Relaxed structures: Rb2RuI6

In Rb2RuI6, every Rb atom was replaced by K or Cs. Each began in the structure of Rb2RuI6, and the atoms and the lattice relaxed within its symmetry.

Rb2RuI6 (Fm-3m), spin-polarized, relaxed in PBEsol (GPAW):
{"group": "Fm-3m", "cell": {"a": 11.034}, "sites": [["I", "24e", 0, 0, 0.2431], ["Rb", "8c", 0.25, 0.25, 0.25], ["Ru", "4a", 0, 0, 0]]}

Cs2RuI6 (Fm-3m), spin-polarized, relaxed in PBEsol (GPAW):
{"group": "Fm-3m", "cell": {"a": 11.182}, "sites": [["Cs", "8c", 0.25, 0.25, 0.25], ["I", "24e", 0, 0, 0.2406], ["Ru", "4a", 0, 0, 0]]}

Cs2RuI6 (Fm-3m), held on the lattice of Rb2RuI6, spin-polarized, relaxed in r2SCAN (VASP):
{"group": "Fm-3m", "cell": {"a": 11.317}, "sites": [["Cs", "8c", 0.25, 0.25, 0.25], ["I", "24e", 0, 0, 0.2394], ["Ru", "4a", 0, 0, 0]]}

Cs2RuI6 (Fm-3m), held on the lattice of Rb2RuI6, spin-polarized, relaxed in PBEsol (GPAW):
{"group": "Fm-3m", "cell": {"a": 11.03}, "sites": [["Cs", "8c", 0.25, 0.25, 0.25], ["I", "24e", 0, 0, 0.2433], ["Ru", "4a", 0, 0, 0]]}
